Relaxed surfaces of Sr5ZrTi4O15 (R-3m)

Miller indices refer to the conventional cell with roughly a = 5.6 Å, c = 34.7 Å. A slab's termination, or an adsorbate's site, needn't be the most stable one. Unless it was free, the lattice is the bulk crystal's, which may come from another functional.

A (01-12) slab (45 O, 15 Sr, 12 Ti and 3 Zr atoms), relaxed in r2SCAN+rVV10 with the first 31 atoms held:
75
Lattice="5.5739 0 0 0 11.8533 0 0 0 29.3374" pbc="T T F"
O 2.787 6.646 11.948
Sr 0 6.672 11.905
O 1.393 11.198 12.346
O 4.18 11.198 12.346
O 0 3.896 12.744
Sr 2.787 3.871 12.787
Ti 0 9.898 12.815
O 1.387 8.606 13.283
O 4.187 8.606 13.283
Sr 0 1.256 13.721
O 2.787 1.284 13.721
Ti 2.787 7.308 13.756
O 1.435 6.011 14.201
O 4.139 6.011 14.201
Zr 0 4.616 14.669
O 0 10.543 14.669
Sr 2.787 10.543 14.669
O 1.435 3.222 15.136
O 4.139 3.222 15.136
Ti 2.787 1.924 15.581
O 2.787 7.948 15.616
Sr 0 7.976 15.616
O 1.387 0.626 16.055
O 4.187 0.626 16.055
Ti 0 11.188 16.523
O 0 5.336 16.594
Sr 2.787 5.362 16.551
O 1.393 9.888 16.992
O 4.18 9.888 16.992
Sr 0 2.56 17.432
O 2.787 2.586 17.39
O 2.601 0.572 7.462
O 2.972 4.897 8.143
Sr 5.522 4.999 8.249
Ti 2.848 10.992 8.384
O 4.496 10.137 8.524
O 1.51 9.773 8.751
Sr 2.78 2.512 9.028
O 5.514 2.634 9.121
Ti 5.555 8.68 9.22
O 1.05 7.072 9.342
O 4.049 7.556 9.434
Zr 2.779 5.96 9.798
Sr 0.016 0.104 10.105
O 2.865 11.804 10.053
O 1.523 4.438 10.515
O 4.422 4.788 10.494
Ti 0.021 3.325 10.871
O 0.025 9.192 10.968
Sr 2.788 9.245 11.093
O 1.364 1.87 11.418
O 4.113 1.994 11.406
Ti 2.785 0.723 11.904
Ti 2.785 8.509 17.433
O 4.113 7.238 17.932
O 1.364 7.362 17.92
Sr 2.788 11.84 18.244
O 0.025 0.04 18.369
Ti 0.021 5.908 18.467
O 4.422 4.444 18.844
O 1.523 4.795 18.823
Sr 0.016 9.128 19.233
O 2.865 9.281 19.285
Zr 2.779 3.272 19.539
O 4.049 1.676 19.903
O 1.05 2.16 19.996
Ti 5.555 0.552 20.117
O 5.514 6.598 20.216
Sr 2.78 6.72 20.309
O 1.51 11.312 20.587
O 4.496 10.948 20.814
Ti 2.848 10.093 20.954
Sr 5.522 4.233 21.089
O 2.972 4.335 21.194
O 2.601 8.66 21.876

A (01-18) slab (60 O, 20 Sr, 16 Ti and 4 Zr atoms), relaxed in r2SCAN+rVV10 with the first 38 atoms held:
100
Lattice="5.5739 0 0 0 17.2 0 0 0 28.2065" pbc="T T F"
Ti 2.787 9.516 11.821
O 0 0.941 11.921
Sr 2.787 0.986 11.899
O 1.4 10.856 12.125
O 4.174 10.856 12.125
Ti 0 12.204 12.428
Sr 0 3.69 12.525
O 2.787 3.667 12.51
O 1.352 13.536 12.754
O 4.222 13.536 12.754
O 0 6.362 13.114
Sr 2.787 6.362 13.114
Zr 2.787 14.962 13.114
O 1.352 16.389 13.474
O 4.222 16.389 13.474
Sr 0 9.034 13.703
O 2.787 9.058 13.719
Ti 0 0.521 13.801
O 1.4 1.869 14.103
O 4.174 1.869 14.103
Sr 2.787 11.739 14.329
O 0 11.784 14.307
Ti 2.787 3.208 14.407
O 1.393 4.556 14.715
O 4.18 4.556 14.715
Ti 0 5.904 15.023
O 2.787 14.528 15.123
Sr 0 14.573 15.101
O 1.387 7.243 15.327
O 4.187 7.243 15.327
Ti 2.787 8.592 15.63
O 0 0.054 15.712
Sr 2.787 0.078 15.727
O 1.435 9.924 15.956
O 4.139 9.924 15.956
Sr 0 2.75 16.316
O 2.787 2.75 16.316
Zr 0 11.35 16.316
O 2.798 9.039 7.429
O 0.103 2.289 7.967
Ti 2.785 10.613 8.139
Sr 2.747 2.116 8.176
O 1.291 11.692 8.296
O 4.26 11.72 8.309
O 2.772 4.601 8.697
Ti 0.003 13.111 8.775
Sr 5.57 4.6 8.855
O 1.416 14.388 8.985
O 4.209 14.427 8.984
Sr 2.781 7.289 9.242
O 4.029 0.012 9.317
O 0.006 7.263 9.318
Ti 2.786 15.754 9.312
O 1.448 17.115 9.418
Zr 5.567 1.37 9.72
Sr 0 9.907 9.945
O 2.785 10.014 9.91
O 1.483 2.747 10.303
O 4.152 2.808 10.27
O 0.002 12.632 10.518
Sr 2.793 12.669 10.518
Ti 2.78 4.166 10.559
O 1.364 5.47 10.916
O 4.171 5.507 10.916
Ti 5.567 6.835 11.112
Sr 0.007 15.494 11.127
O 2.825 15.473 11.093
O 1.41 8.204 11.494
O 4.182 8.221 11.496
O 1.391 12.787 16.659
O 4.106 12.665 16.807
Sr 2.775 5.306 16.949
O 5.565 5.448 16.957
Ti 2.764 14.096 17.113
O 4.224 15.394 17.308
O 1.427 15.505 17.28
Sr 5.547 8.118 17.498
O 2.704 8.19 17.601
Ti 5.562 16.787 17.637
O 4.143 0.912 17.89
O 1.343 1.001 17.896
O 0.268 10.724 18.282
Sr 2.816 10.995 18.313
Ti 2.772 2.313 18.412
O 4.275 3.576 18.62
O 1.347 3.674 18.657
Ti 5.549 5.054 18.726
O 2.683 13.714 18.919
Sr 5.564 13.726 18.991
O 4.127 6.243 19.169
O 1.219 6.412 19.209
Sr 2.763 16.401 19.309
Zr 2.756 7.707 19.512
O 0.018 16.386 19.511
O 4.273 9.111 19.736
Sr 5.561 1.73 19.881
O 2.775 1.608 20.076
Ti 0.071 10.272 20.066
O 1.645 9.318 20.235
O 5.32 11.876 20.647

A (01-15) slab (45 O, 15 Sr, 12 Ti and 3 Zr atoms), relaxed in r2SCAN+rVV10 with the first 25 atoms held:
75
Lattice="5.5739 0 0 2.7869 13.9596 0 0 0 25.3799" pbc="T T F"
O 5.574 2.769 11.645
Sr 2.787 2.73 11.677
O 2.787 11.178 11.727
Sr 5.574 11.178 11.727
Sr 2.787 13.914 11.688
O 5.574 13.94 11.697
O 2.787 5.627 11.809
Sr 5.574 5.665 11.778
Sr 2.787 8.442 11.767
O 5.574 8.415 11.757
O 1.435 1.336 13.676
O 4.139 1.336 13.676
Zr 5.574 2.807 13.7
O 1.435 4.278 13.723
O 4.139 4.278 13.723
Ti 2.787 5.649 13.735
O 4.187 7.031 13.72
O 6.961 7.031 13.72
Ti 5.574 8.404 13.709
O 4.18 9.787 13.7
O 6.967 9.787 13.7
Ti 2.787 11.169 13.69
O 4.174 12.543 13.679
O 6.974 12.543 13.679
Ti 5.574 13.924 13.664
O 2.787 5.829 7.649
O 5.574 2.561 7.745
O 5.574 8.449 7.823
O 2.787 11.157 7.818
O 5.574 13.925 7.798
Sr 5.574 5.745 7.939
Sr 2.787 2.621 7.955
Sr 2.787 8.451 7.996
Sr 5.574 11.179 8.027
Sr 2.787 13.914 8.003
Ti 5.574 2.741 9.625
O 1.358 4.117 9.609
O 4.215 4.117 9.609
O 1.41 1.356 9.747
O 4.164 1.356 9.747
Zr 2.787 5.595 9.686
Ti 5.574 8.445 9.737
Ti 2.787 11.177 9.725
Ti 5.574 13.936 9.716
O 4.24 7.05 9.776
O 6.908 7.05 9.776
O 4.176 9.806 9.78
O 6.971 9.806 9.78
O 4.178 12.555 9.754
O 6.97 12.555 9.754
O 2.787 5.641 15.702
O 5.574 8.39 15.675
O 2.787 11.153 15.66
Sr 5.574 11.18 15.745
O 5.574 13.927 15.681
Sr 5.574 0.014 15.803
O 5.574 2.809 15.758
Sr 5.574 5.644 15.831
Sr 2.787 8.393 15.764
Sr 2.787 2.856 15.89
Ti 2.787 5.691 17.531
Ti 5.574 8.438 17.503
Ti 2.787 11.148 17.492
Ti 5.574 2.911 17.581
O 1.397 4.221 17.616
O 4.177 4.221 17.616
O 1.395 6.979 17.602
O 4.179 6.979 17.602
O 4.187 9.723 17.58
O 6.961 9.723 17.58
O 4.13 12.461 17.635
O 7.017 12.461 17.635
Zr 2.787 0.028 17.677
O 1.344 1.459 17.666
O 4.23 1.459 17.666

A (01-12) slab (75 O, 25 Sr, 20 Ti and 5 Zr atoms), relaxed in r2SCAN+rVV10 with the first 47 atoms held:
125
Lattice="5.5739 0 0 0 11.8533 0 0 0 38.629" pbc="T T F"
O 1.435 3.222 15.136
O 4.139 3.222 15.136
Ti 2.787 1.924 15.581
O 2.787 7.948 15.616
Sr 0 7.976 15.616
O 1.387 0.626 16.055
O 4.187 0.626 16.055
Ti 0 11.188 16.523
O 0 5.336 16.594
Sr 2.787 5.362 16.551
O 1.393 9.888 16.992
O 4.18 9.888 16.992
Sr 0 2.56 17.432
O 2.787 2.586 17.39
Ti 2.787 8.587 17.461
O 1.4 7.296 17.928
O 4.174 7.296 17.928
Ti 0 5.998 18.402
O 0 11.827 18.367
Sr 2.787 11.799 18.367
O 1.352 4.7 18.847
O 4.222 4.7 18.847
Zr 2.787 3.306 19.315
Sr 0 9.232 19.315
O 2.787 9.232 19.315
O 1.352 1.911 19.782
O 4.222 1.911 19.782
Ti 0 0.614 20.227
O 0 6.637 20.262
Sr 2.787 6.665 20.262
O 1.4 11.169 20.701
O 4.174 11.169 20.701
O 2.787 4.025 21.239
Sr 0 4.051 21.197
Ti 2.787 9.877 21.168
O 1.393 8.577 21.637
O 4.18 8.577 21.637
O 0 1.275 22.035
Sr 2.787 1.25 22.078
Ti 0 7.277 22.107
O 1.387 5.985 22.574
O 4.187 5.985 22.574
Ti 2.787 4.687 23.048
Sr 0 10.489 23.013
O 2.787 10.517 23.013
O 1.435 3.39 23.493
O 4.139 3.39 23.493
O 2.592 0.576 7.456
O 2.981 4.859 8.114
Sr 5.478 5.008 8.238
Ti 2.853 11.009 8.395
O 4.478 10.107 8.533
O 1.497 9.836 8.811
Sr 2.761 2.497 9.022
O 5.481 2.63 9.123
O 1.055 7.077 9.175
Ti 5.56 8.677 9.227
O 4.073 7.494 9.404
Zr 2.734 5.984 9.715
O 2.926 11.852 10.046
Sr 0.025 0.054 10.134
O 1.412 4.517 10.471
O 4.298 4.728 10.561
Ti 5.555 3.298 10.854
O 0.032 9.115 10.977
Sr 2.801 9.265 11.104
O 1.4 1.893 11.389
O 4.144 1.998 11.471
O 2.664 6.764 11.833
Ti 2.787 0.712 11.918
Sr 5.544 6.586 11.862
O 1.399 11.17 12.284
O 4.229 11.188 12.324
Sr 2.771 3.98 12.67
O 0.079 3.88 12.763
Ti 0.006 9.919 12.892
O 4.209 8.603 13.288
O 1.413 8.668 13.331
O 2.772 1.228 13.739
Sr 0.003 1.324 13.709
Ti 2.761 7.284 13.684
O 4.097 5.966 14.1
O 1.401 6.047 14.183
Zr 5.569 4.608 14.647
Sr 2.791 10.524 14.697
O 5.573 10.559 14.666
Sr 2.791 7.941 23.932
Zr 5.569 2.004 23.982
O 5.573 7.906 23.963
O 1.401 0.564 24.446
O 4.097 0.645 24.529
Sr 0.003 5.287 24.92
O 2.772 5.384 24.89
Ti 2.761 11.181 24.945
O 1.413 9.796 25.298
O 4.209 9.861 25.341
Ti 0.006 8.546 25.737
O 0.079 2.732 25.866
Sr 2.771 2.631 25.959
O 1.399 7.295 26.345
O 4.229 7.277 26.305
Ti 2.787 5.899 26.711
Sr 5.544 0.025 26.767
O 2.664 11.7 26.796
O 4.144 4.614 27.158
O 1.4 4.718 27.241
Sr 2.801 9.2 27.525
O 0.032 9.349 27.652
Ti 5.555 3.314 27.775
O 4.298 1.883 28.068
O 1.412 2.094 28.158
Sr 0.025 6.557 28.495
O 2.926 6.612 28.583
Zr 2.734 0.627 28.914
O 4.073 10.971 29.225
Ti 5.56 9.787 29.402
O 5.481 3.982 29.506
O 1.055 11.387 29.454
Sr 2.761 4.114 29.607
O 1.497 8.628 29.818
O 4.478 8.358 30.096
Ti 2.853 7.456 30.234
Sr 5.478 1.604 30.391
O 2.981 1.752 30.515
O 2.592 6.035 31.173
